Relaxed structures from a DFT study of Si substituting for Ni at the Σ5 (210)[001] symmetric tilt grain boundary in fluorite NiSi2

They can include metastable forms and reference structures, such as a clean host or a free molecule. Learned potentials proposed many of the starting structures, and made any amorphous part.

A periodic cell (83 Ni and 169 Si atoms), relaxed in r2SCAN with the first 42 atoms held:
252
Lattice="10.7722 0 0 5.3861 12.0437 0 0 0 25.7388" pbc="T T T"
Si 12.147 4.046 0.102
Si 4.014 4.057 0.12
Ni 2.696 5.966 0.09
Si 9.455 10.068 0.102
Si 12.093 10.079 0.12
Ni 10.775 11.988 0.09
Si 9.263 4.115 0.163
Si 6.57 10.136 0.163
Si 6.797 3.93 0.279
Si 14.876 9.952 0.279
Ni 10.621 0.058 0.409
Ni 7.928 6.08 0.409
Si 1.195 1.73 1.262
Si 4.316 1.717 1.298
Si 9.155 1.817 1.287
Si 12.395 7.739 1.298
Si 6.462 7.84 1.287
Si 9.274 7.751 1.262
Ni 6.696 1.787 1.36
Ni 4.003 7.809 1.36
Ni 10.716 3.628 1.915
Ni 8.023 9.65 1.915
Ni 5.268 3.761 1.99
Ni 13.347 9.783 1.99
Si 3.988 5.501 23.761
Si 6.817 5.533 23.784
Si 9.336 5.643 23.813
Si 12.13 5.596 23.805
Si 12.068 11.523 23.761
Si 9.437 11.618 23.805
Si 14.896 11.555 23.784
Si 6.643 11.665 23.813
Ni 5.478 3.757 24.126
Ni 10.667 3.772 24.136
Ni 7.974 9.794 24.136
Ni 13.557 9.779 24.126
Si 9.615 1.795 24.716
Si 6.922 7.817 24.716
Si 6.573 1.77 24.83
Si 3.88 7.792 24.83
Si 2.765 2.062 25.245
Si 10.844 8.084 25.245
Si 12.135 5.446 2.297
Si 3.982 5.641 2.283
Si 9.444 11.465 2.309
Si 12.062 11.663 2.29
Si 6.717 5.474 2.418
Si 9.371 5.473 2.353
Si 6.676 11.493 2.355
Si 14.799 11.495 2.419
Ni 2.694 1.207 3.013
Ni 10.778 7.231 3.01
Ni 8.155 1.216 3.217
Ni 5.456 7.242 3.212
Si 6.717 2.991 3.585
Si 12.106 3.006 3.648
Si 9.421 9.034 3.639
Si 14.791 9.017 3.594
Si 4.003 3.027 3.679
Si 9.451 3.015 3.735
Si 6.755 9.042 3.727
Si 12.082 9.056 3.688
Ni 2.648 4.87 4.133
Ni 8.1 4.842 4.19
Ni 5.405 10.861 4.194
Ni 10.733 10.892 4.156
Si 1.376 0.586 4.833
Si 4.011 0.604 4.828
Si 9.46 6.611 4.829
Si 12.097 6.632 4.826
Si 6.735 0.577 4.867
Si 9.462 0.578 4.901
Si 4.021 6.612 4.852
Si 6.771 6.608 4.885
Ni 5.377 2.377 5.464
Ni 10.827 2.376 5.511
Ni 8.141 8.412 5.482
Ni 13.446 8.411 5.479
Si 4.025 4.217 5.953
Si 6.735 4.186 5.971
Si 9.444 4.199 6.001
Si 12.142 4.223 5.985
Si 6.751 10.223 6.004
Si 9.447 10.248 6.005
Si 12.104 10.243 5.997
Si 14.818 10.211 5.988
Ni 5.374 5.976 6.64
Ni 10.786 5.991 6.642
Ni 8.08 12.012 6.65
Ni 13.477 11.989 6.677
Si 4.062 1.745 7.248
Si 6.73 1.737 7.243
Si 6.742 7.772 7.213
Si 9.456 7.789 7.245
Si 9.449 1.737 7.272
Si 1.36 1.751 7.283
Si 4.03 7.79 7.261
Si 12.125 7.8 7.279
Ni 2.721 3.591 7.745
Ni 8.09 3.57 7.755
Ni 5.407 9.591 7.757
Ni 10.781 9.62 7.787
Si 6.728 5.348 8.399
Si 4.046 5.374 8.424
Si 9.451 5.354 8.423
Si 12.137 5.367 8.412
Si 6.742 11.391 8.444
Si 9.422 11.396 8.445
Si 12.155 11.367 8.498
Si 14.817 11.357 8.476
Ni 8.077 7.133 8.993
Ni 5.403 1.103 9.071
Ni 10.779 1.105 9.105
Ni 13.466 7.156 9.077
Si 4.059 2.937 9.531
Si 6.76 8.98 9.542
Si 1.379 2.939 9.555
Si 6.74 2.918 9.555
Si 9.435 2.922 9.568
Si 4.063 9.002 9.629
Si 9.406 8.995 9.568
Si 12.102 9.008 9.665
Ni 5.391 4.721 10.207
Ni 10.822 4.697 10.204
Ni 8.082 10.8 10.257
Ni 13.495 10.768 10.281
Si 6.806 6.511 10.84
Si 9.362 6.502 10.828
Si 4.106 0.507 10.918
Si 4.043 6.556 10.853
Si 12.116 6.554 10.857
Si 6.709 0.429 10.962
Si 9.477 0.437 10.979
Si 1.311 0.541 10.974
Ni 2.731 2.357 11.297
Ni 8.067 2.363 11.318
Ni 5.473 8.294 11.278
Ni 10.652 8.265 11.284
Si 4.022 4.213 11.93
Si 6.83 4.291 11.917
Si 9.294 4.323 11.877
Si 6.549 10.241 11.866
Si 12.198 4.25 11.994
Si 9.562 10.249 11.977
Si 13.386 9.979 12.382
Ni 2.721 6.023 12.822
Ni 10.773 12.004 12.922
Si 9.61 1.899 13.026
Si 3.992 7.995 12.998
Si 12.169 7.959 12.992
Si 6.609 1.944 13.064
Si 4.187 1.977 13.082
Si 6.917 7.884 13.053
Si 1.272 2.096 13.15
Si 9.306 8.125 13.19
Ni 5.579 11.969 13.24
Si 14.969 10.323 14.124
Si 9.562 4.284 14.21
Si 7.028 10.201 14.165
Si 11.84 10.294 14.184
Ni 12.18 4.241 14.269
Si 3.752 4.294 14.293
Si 6.968 4.376 14.253
Ni 9.474 10.239 14.254
Ni 8.145 2.392 14.782
Ni 5.434 8.432 14.799
Ni 2.809 2.236 14.861
Ni 10.903 8.239 14.859
Si 4.097 0.352 15.185
Si 9.492 0.546 15.222
Si 6.721 0.563 15.199
Si 12.186 6.373 15.195
Si 4.037 6.619 15.225
Si 1.359 0.528 15.294
Si 6.793 6.591 15.25
Si 9.411 6.562 15.31
Ni 5.363 4.795 15.876
Ni 13.458 10.836 15.882
Ni 10.699 4.786 16.108
Ni 8.008 10.817 16.106
Si 1.367 3.016 16.478
Si 6.737 2.998 16.537
Si 9.457 9.043 16.476
Si 14.816 9.048 16.531
Si 4.06 2.969 16.593
Si 9.408 2.992 16.616
Si 6.706 9.026 16.619
Si 12.145 9.015 16.569
Ni 5.426 1.145 17.028
Ni 13.503 7.186 17.03
Ni 10.752 1.165 17.066
Ni 8.056 7.207 17.092
Si 4.048 5.406 17.713
Si 6.699 5.426 17.707
Si 12.14 11.432 17.713
Si 14.775 11.448 17.713
Si 9.388 5.44 17.786
Si 12.123 5.441 17.756
Si 6.697 11.458 17.784
Si 9.432 11.458 17.757
Ni 2.694 3.633 18.368
Ni 8.018 3.631 18.382
Ni 5.326 9.657 18.382
Ni 10.786 9.658 18.36
Si 1.331 1.828 18.872
Si 4.055 1.799 18.874
Si 6.705 1.791 18.886
Si 9.404 1.813 18.883
Si 4.014 7.819 18.883
Si 6.705 7.841 18.893
Si 12.134 7.825 18.869
Si 9.42 7.857 18.88
Ni 8.063 0.024 19.518
Ni 2.695 0.055 19.547
Ni 5.368 6.042 19.506
Ni 10.775 6.077 19.547
Si 6.704 4.26 20.148
Si 9.41 4.285 20.122
Si 6.72 10.307 20.125
Si 14.782 10.284 20.148
Si 4.017 4.248 20.169
Si 12.115 4.266 20.156
Si 9.424 10.288 20.152
Si 12.102 10.271 20.167
Ni 10.743 2.45 20.633
Ni 8.053 8.473 20.636
Ni 5.37 2.418 20.653
Ni 13.452 8.439 20.652
Si 6.726 0.641 21.314
Si 1.347 0.7 21.339
Si 9.401 0.659 21.305
Si 4.033 6.66 21.311
Si 6.709 6.679 21.298
Si 9.427 6.721 21.34
Si 4.005 0.673 21.375
Si 12.085 6.694 21.374
Ni 8.074 4.926 21.906
Ni 5.381 10.947 21.904
Ni 2.676 4.901 21.954
Ni 10.756 10.922 21.951
Si 6.745 3.057 22.43
Si 9.394 3.096 22.414
Si 6.702 9.118 22.415
Si 14.824 9.079 22.43
Si 4.04 3.049 22.516
Si 12.077 3.085 22.51
Si 9.385 9.106 22.513
Si 12.12 9.071 22.515
Ni 2.653 1.309 23.138
Ni 8.069 1.268 23.114
Ni 5.377 7.288 23.109
Ni 10.733 7.331 23.138

A periodic cell (83 Ni and 169 Si atoms), relaxed in r2SCAN with the first 42 atoms held:
252
Lattice="10.7722 0 0 5.3861 12.0437 0 0 0 25.7388" pbc="T T T"
Si 12.147 4.046 0.102
Si 4.014 4.057 0.12
Ni 2.696 5.966 0.09
Si 9.455 10.068 0.102
Si 12.093 10.079 0.12
Ni 10.775 11.988 0.09
Si 9.263 4.115 0.163
Si 6.57 10.136 0.163
Si 6.797 3.93 0.279
Si 14.876 9.952 0.279
Ni 10.621 0.058 0.409
Ni 7.928 6.08 0.409
Si 1.195 1.73 1.262
Si 4.316 1.717 1.298
Si 9.155 1.817 1.287
Si 12.395 7.739 1.298
Si 6.462 7.84 1.287
Si 9.274 7.751 1.262
Ni 6.696 1.787 1.36
Ni 4.003 7.809 1.36
Ni 10.716 3.628 1.915
Ni 8.023 9.65 1.915
Ni 5.268 3.761 1.99
Ni 13.347 9.783 1.99
Si 3.988 5.501 23.761
Si 6.817 5.533 23.784
Si 9.336 5.643 23.813
Si 12.13 5.596 23.805
Si 12.068 11.523 23.761
Si 9.437 11.618 23.805
Si 14.896 11.555 23.784
Si 6.643 11.665 23.813
Ni 5.478 3.757 24.126
Ni 10.667 3.772 24.136
Ni 7.974 9.794 24.136
Ni 13.557 9.779 24.126
Si 9.615 1.795 24.716
Si 6.922 7.817 24.716
Si 6.573 1.77 24.83
Si 3.88 7.792 24.83
Si 2.765 2.062 25.245
Si 10.844 8.084 25.245
Si 12.135 5.447 2.296
Si 3.983 5.641 2.28
Si 9.441 11.467 2.308
Si 12.062 11.664 2.289
Si 6.715 5.476 2.416
Si 9.371 5.474 2.353
Si 6.676 11.494 2.354
Si 14.796 11.496 2.419
Ni 2.691 1.21 3.017
Ni 10.779 7.232 3.007
Ni 8.152 1.218 3.218
Ni 5.452 7.242 3.217
Si 6.714 2.993 3.588
Si 12.103 3.011 3.649
Si 9.422 9.037 3.637
Si 14.791 9.02 3.593
Si 4.003 3.029 3.681
Si 9.447 3.018 3.733
Si 6.752 9.044 3.723
Si 12.082 9.057 3.688
Ni 2.652 4.872 4.127
Ni 8.099 4.844 4.185
Ni 5.403 10.864 4.191
Ni 10.732 10.896 4.152
Si 1.367 0.591 4.834
Si 4.009 0.608 4.83
Si 9.459 6.614 4.823
Si 12.101 6.636 4.82
Si 6.732 0.582 4.87
Si 9.461 0.581 4.901
Si 4.021 6.611 4.863
Si 6.768 6.605 4.891
Ni 5.373 2.38 5.465
Ni 10.817 2.385 5.512
Ni 8.139 8.414 5.474
Ni 13.447 8.415 5.479
Si 4.015 4.223 5.958
Si 6.737 4.191 5.969
Si 9.437 4.212 6
Si 12.139 4.232 5.975
Si 6.75 10.226 5.998
Si 14.816 10.216 5.987
Si 9.444 10.253 6
Si 12.105 10.251 5.991
Ni 10.79 5.998 6.627
Ni 8.072 12.016 6.645
Ni 5.372 5.971 6.659
Ni 13.48 11.997 6.677
Si 6.733 1.744 7.247
Si 4.043 1.755 7.25
Si 6.741 7.778 7.207
Si 9.459 7.793 7.233
Si 9.443 1.747 7.276
Si 1.352 1.757 7.283
Si 4.029 7.793 7.267
Si 12.133 7.8 7.282
Ni 2.693 3.601 7.739
Ni 5.406 9.611 7.745
Ni 8.088 3.587 7.759
Ni 10.782 9.631 7.773
Si 9.466 5.365 8.416
Si 12.117 5.376 8.417
Si 6.738 11.402 8.443
Si 9.418 11.405 8.439
Si 4.097 5.34 8.509
Si 6.667 5.326 8.471
Si 12.153 11.378 8.495
Si 14.819 11.363 8.477
Ni 8.094 7.142 8.979
Ni 5.393 1.111 9.064
Ni 10.778 1.117 9.108
Ni 13.471 7.147 9.082
Si 4.113 3.032 9.511
Si 6.66 2.994 9.533
Si 6.767 8.983 9.516
Si 9.428 2.936 9.574
Si 1.361 2.962 9.563
Si 4.073 9 9.63
Si 9.417 9.005 9.557
Si 12.109 9.015 9.647
Ni 10.802 4.731 10.247
Ni 8.082 10.804 10.254
Ni 13.495 10.773 10.277
Si 6.766 6.387 10.723
Si 4.035 6.472 10.838
Si 9.344 6.522 10.845
Si 4.096 0.52 10.914
Si 9.442 0.484 10.949
Si 12.143 6.557 10.881
Si 6.696 0.435 10.958
Si 1.332 0.564 10.968
Ni 5.505 8.193 11.238
Ni 2.772 2.427 11.269
Ni 7.993 2.431 11.296
Ni 10.672 8.272 11.263
Si 4.148 4.267 11.833
Si 6.622 4.287 11.792
Si 6.556 10.203 11.837
Si 9.258 4.322 11.891
Si 12.22 4.285 12.016
Si 9.542 10.232 11.978
Si 13.392 9.958 12.37
Ni 10.748 11.991 12.936
Si 9.601 1.911 12.985
Ni 2.727 6.043 13.017
Si 4.027 7.989 12.979
Si 12.165 7.961 12.994
Si 6.609 1.939 13.069
Si 4.182 1.979 13.069
Si 1.281 2.082 13.12
Si 6.884 7.912 13.054
Si 9.391 8.065 13.18
Ni 5.603 11.928 13.221
Ni 8.23 6.007 13.572
Si 7.048 10.167 14.146
Si 14.973 10.306 14.122
Si 3.77 4.243 14.247
Si 6.858 4.24 14.204
Si 9.669 4.215 14.213
Si 11.859 10.296 14.178
Ni 12.142 4.212 14.272
Ni 9.466 10.191 14.252
Ni 8.171 2.367 14.774
Ni 5.437 8.428 14.811
Ni 2.799 2.217 14.852
Ni 10.94 8.259 14.88
Si 4.103 0.335 15.157
Si 6.728 0.547 15.193
Si 9.516 0.53 15.205
Si 12.186 6.368 15.205
Si 4.029 6.598 15.193
Si 1.355 0.51 15.279
Si 6.766 6.581 15.299
Si 9.489 6.577 15.399
Ni 5.363 4.781 15.86
Ni 13.476 10.831 15.883
Ni 10.719 4.776 16.142
Ni 8.009 10.805 16.095
Si 1.377 3.001 16.485
Si 6.751 2.986 16.53
Si 4.049 9.034 16.532
Si 9.455 9.031 16.473
Si 4.058 2.957 16.579
Si 9.411 2.981 16.615
Si 6.713 9.014 16.624
Si 12.176 9.013 16.581
Ni 5.429 1.136 17.018
Ni 13.516 7.167 17.034
Ni 10.761 1.156 17.067
Ni 8.061 7.203 17.122
Si 4.057 5.391 17.706
Si 6.701 5.415 17.701
Si 12.145 11.424 17.708
Si 14.784 11.443 17.713
Si 9.39 5.432 17.799
Si 12.146 5.428 17.776
Si 6.704 11.447 17.78
Si 9.434 11.449 17.75
Ni 2.713 3.617 18.371
Ni 8.02 3.624 18.376
Ni 10.79 9.649 18.358
Ni 5.329 9.651 18.385
Si 1.34 1.82 18.87
Si 4.065 1.786 18.869
Si 6.705 1.783 18.881
Si 9.408 1.804 18.879
Si 4.021 7.811 18.886
Si 6.709 7.84 18.907
Si 12.139 7.816 18.868
Si 9.425 7.854 18.896
Ni 2.699 0.046 19.546
Ni 8.063 0.018 19.515
Ni 5.373 6.034 19.504
Ni 10.781 6.071 19.556
Si 6.708 4.253 20.147
Si 9.412 4.279 20.123
Si 6.723 10.302 20.127
Si 14.784 10.28 20.146
Si 4.026 4.241 20.172
Si 12.123 4.257 20.154
Si 9.429 10.282 20.152
Si 12.104 10.267 20.167
Ni 10.746 2.443 20.628
Ni 8.057 8.473 20.649
Ni 5.376 2.41 20.653
Ni 13.454 8.436 20.651
Si 6.73 0.637 21.314
Si 1.351 0.695 21.337
Si 9.402 0.656 21.302
Si 4.035 6.655 21.308
Si 6.713 6.675 21.298
Si 9.43 6.718 21.343
Si 4.007 0.669 21.374
Si 12.089 6.692 21.379
Ni 8.076 4.921 21.905
Ni 5.38 10.945 21.904
Ni 2.679 4.897 21.953
Ni 10.758 10.92 21.951
Si 6.746 3.054 22.431
Si 9.398 3.092 22.412
Si 6.702 9.118 22.418
Si 14.825 9.077 22.43
Si 4.043 3.046 22.514
Si 12.078 3.082 22.51
Si 9.388 9.107 22.518
Si 12.121 9.068 22.515
Ni 2.654 1.308 23.137
Ni 8.071 1.267 23.113
Ni 5.376 7.286 23.107
Ni 10.734 7.33 23.14

A periodic cell (84 Ni and 168 Si atoms), relaxed in r2SCAN with the first 42 atoms held:
252
Lattice="10.7722 0 0 5.3861 12.0437 0 0 0 25.7388" pbc="T T T"
Si 12.147 4.046 0.102
Si 4.014 4.057 0.12
Ni 2.696 5.966 0.09
Si 9.455 10.068 0.102
Si 12.093 10.079 0.12
Ni 10.775 11.988 0.09
Si 9.263 4.115 0.163
Si 6.57 10.136 0.163
Si 6.797 3.93 0.279
Si 14.876 9.952 0.279
Ni 10.621 0.058 0.409
Ni 7.928 6.08 0.409
Si 1.195 1.73 1.262
Si 4.316 1.717 1.298
Si 9.155 1.817 1.287
Si 12.395 7.739 1.298
Si 6.462 7.84 1.287
Si 9.274 7.751 1.262
Ni 6.696 1.787 1.36
Ni 4.003 7.809 1.36
Ni 10.716 3.628 1.915
Ni 8.023 9.65 1.915
Ni 5.268 3.761 1.99
Ni 13.347 9.783 1.99
Si 3.988 5.501 23.761
Si 6.817 5.533 23.784
Si 9.336 5.643 23.813
Si 12.13 5.596 23.805
Si 12.068 11.523 23.761
Si 9.437 11.618 23.805
Si 14.896 11.555 23.784
Si 6.643 11.665 23.813
Ni 5.478 3.757 24.126
Ni 10.667 3.772 24.136
Ni 7.974 9.794 24.136
Ni 13.557 9.779 24.126
Si 9.615 1.795 24.716
Si 6.922 7.817 24.716
Si 6.573 1.77 24.83
Si 3.88 7.792 24.83
Si 2.765 2.062 25.245
Si 10.844 8.084 25.245
Si 12.14 5.446 2.307
Si 3.986 5.643 2.285
Si 9.441 11.467 2.317
Si 12.063 11.666 2.294
Si 6.717 5.477 2.422
Si 9.371 5.475 2.357
Si 6.675 11.493 2.358
Si 14.794 11.499 2.421
Ni 2.689 1.212 3.021
Ni 10.783 7.233 3.01
Ni 8.151 1.226 3.222
Ni 5.455 7.239 3.231
Si 6.713 3.003 3.6
Si 9.424 9.039 3.634
Si 14.791 9.02 3.599
Si 4.004 3.03 3.684
Si 9.45 3.025 3.741
Si 12.106 3.017 3.656
Si 6.751 9.049 3.722
Si 12.086 9.056 3.697
Ni 2.664 4.874 4.139
Ni 8.102 4.849 4.192
Ni 5.4 10.866 4.193
Ni 10.734 10.895 4.162
Si 1.363 0.592 4.841
Si 4.007 0.609 4.837
Si 9.462 6.62 4.83
Si 12.11 6.639 4.826
Si 6.728 0.588 4.873
Si 9.466 0.59 4.903
Si 4.035 6.612 4.892
Si 6.768 6.604 4.92
Ni 5.368 2.386 5.47
Ni 10.822 2.398 5.523
Ni 8.14 8.422 5.46
Ni 13.456 8.418 5.491
Si 4.027 4.23 5.979
Si 6.733 4.208 5.992
Si 9.433 4.225 6.019
Si 12.149 4.239 5.991
Si 6.745 10.219 6.007
Si 9.444 10.249 6.015
Si 14.819 10.225 5.997
Si 12.113 10.256 6.001
Ni 10.803 6.005 6.628
Ni 8.064 12.01 6.65
Ni 5.392 5.969 6.709
Ni 13.481 12.014 6.675
Si 4.027 1.758 7.249
Si 6.729 1.756 7.247
Si 6.745 7.799 7.224
Si 9.472 7.814 7.221
Si 1.354 1.758 7.295
Si 9.431 1.766 7.275
Si 4.038 7.795 7.286
Si 12.145 7.798 7.303
Ni 2.698 3.613 7.767
Ni 8.07 3.612 7.772
Ni 5.405 9.618 7.762
Ni 10.797 9.635 7.787
Si 9.443 5.396 8.411
Si 12.112 5.39 8.441
Si 9.405 11.398 8.448
Si 4.098 5.352 8.514
Si 6.734 11.389 8.47
Si 12.141 11.394 8.485
Si 14.809 11.368 8.483
Si 6.662 5.405 8.711
Ni 8.132 7.212 8.918
Ni 5.367 1.115 9.041
Ni 10.765 1.128 9.1
Ni 13.499 7.138 9.11
Si 6.621 3.017 9.503
Si 4.124 3.052 9.532
Si 9.399 2.938 9.564
Si 1.333 2.981 9.573
Si 6.772 8.946 9.594
Si 4.047 9.028 9.631
Si 9.413 9.019 9.579
Si 12.106 8.997 9.678
Ni 10.75 4.744 10.249
Ni 8.077 10.822 10.279
Ni 13.453 10.791 10.262
Si 4.36 6.454 10.768
Si 9.244 6.55 10.824
Si 6.666 0.442 10.937
Si 4.087 0.532 10.905
Si 9.394 0.519 10.929
Si 1.323 0.593 10.937
Ni 6.851 6.399 10.871
Si 12.147 6.558 10.882
Ni 7.915 2.438 11.249
Ni 2.758 2.422 11.257
Ni 10.649 8.261 11.299
Ni 5.421 8.396 11.268
Si 4.143 4.272 11.83
Si 6.612 4.364 11.78
Si 9.226 4.264 11.85
Si 6.44 10.361 11.926
Si 12.221 4.284 11.987
Si 9.586 10.264 11.974
Si 13.4 9.981 12.364
Ni 5.385 0.015 12.95
Si 6.866 7.703 12.899
Ni 10.769 0.246 13.009
Si 9.374 2.012 12.993
Ni 2.753 5.992 13.003
Si 12.202 7.95 12.984
Si 3.985 7.99 12.951
Si 4.136 1.983 13.076
Si 6.619 1.981 13.071
Si 1.381 2.094 13.139
Si 9.315 8.075 13.182
Ni 8.18 5.805 13.386
Si 7.346 9.866 13.992
Si 15.05 10.367 14.04
Si 9.661 4.15 14.209
Si 6.769 4.161 14.221
Ni 12.097 4.173 14.238
Si 11.89 10.287 14.171
Si 3.768 4.235 14.256
Ni 9.575 10.209 14.26
Ni 5.46 8.409 14.73
Ni 10.93 8.211 14.846
Ni 2.809 2.228 14.895
Ni 8.112 2.356 14.853
Si 4.11 0.346 15.163
Si 1.315 0.495 15.221
Si 6.713 0.524 15.212
Si 9.503 0.534 15.204
Si 12.191 6.342 15.178
Si 4.022 6.611 15.169
Si 6.772 6.553 15.219
Si 9.436 6.541 15.312
Ni 5.342 4.797 15.875
Ni 13.486 10.805 15.864
Ni 7.982 10.795 16.002
Ni 10.698 4.775 16.119
Si 9.467 9.028 16.449
Si 1.357 2.989 16.491
Si 4.07 9.017 16.479
Si 4.056 2.964 16.607
Si 6.719 2.993 16.567
Si 9.402 2.978 16.636
Si 6.696 9.008 16.568
Si 12.167 8.993 16.55
Ni 5.414 1.126 17.041
Ni 13.511 7.161 17.017
Ni 10.757 1.152 17.072
Ni 8.052 7.194 17.061
Si 4.044 5.396 17.712
Si 6.694 5.42 17.697
Si 6.71 11.432 17.735
Si 9.401 11.431 17.712
Si 12.153 11.414 17.692
Si 14.781 11.433 17.695
Si 9.382 5.433 17.784
Si 12.132 5.426 17.755
Ni 10.781 9.65 18.336
Ni 2.698 3.618 18.378
Ni 8.013 3.629 18.389
Ni 5.333 9.641 18.356
Si 12.137 7.816 18.849
Si 1.333 1.81 18.869
Si 4.05 1.776 18.877
Si 6.702 1.775 18.889
Si 9.404 1.798 18.88
Si 4.016 7.813 18.863
Si 6.712 7.834 18.868
Si 9.415 7.846 18.86
Ni 2.688 0.03 19.53
Ni 8.064 0.012 19.511
Ni 5.37 6.038 19.503
Ni 10.775 6.071 19.543
Si 9.411 4.28 20.123
Si 6.712 10.294 20.107
Si 9.429 10.279 20.139
Si 14.791 10.274 20.127
Si 4.021 4.243 20.17
Si 6.701 4.256 20.152
Si 12.114 4.258 20.154
Si 12.095 10.264 20.152
Ni 10.742 2.441 20.629
Ni 13.452 8.437 20.637
Ni 8.055 8.465 20.624
Ni 5.369 2.409 20.654
Si 6.729 0.632 21.31
Si 9.4 0.649 21.3
Si 1.348 0.687 21.329
Si 4.034 6.66 21.303
Si 6.71 6.676 21.294
Si 9.429 6.716 21.336
Si 4.001 0.66 21.363
Si 12.085 6.694 21.368
Ni 8.074 4.922 21.908
Ni 5.379 10.938 21.9
Ni 10.756 10.917 21.948
Ni 2.676 4.901 21.952
Si 6.744 3.052 22.43
Si 9.396 3.091 22.412
Si 6.707 9.115 22.407
Si 14.82 9.075 22.423
Si 4.04 3.047 22.514
Si 12.077 3.082 22.507
Si 9.384 9.104 22.506
Si 12.122 9.069 22.507
Ni 2.653 1.307 23.132
Ni 8.07 1.265 23.112
Ni 5.377 7.287 23.107
Ni 10.734 7.33 23.136
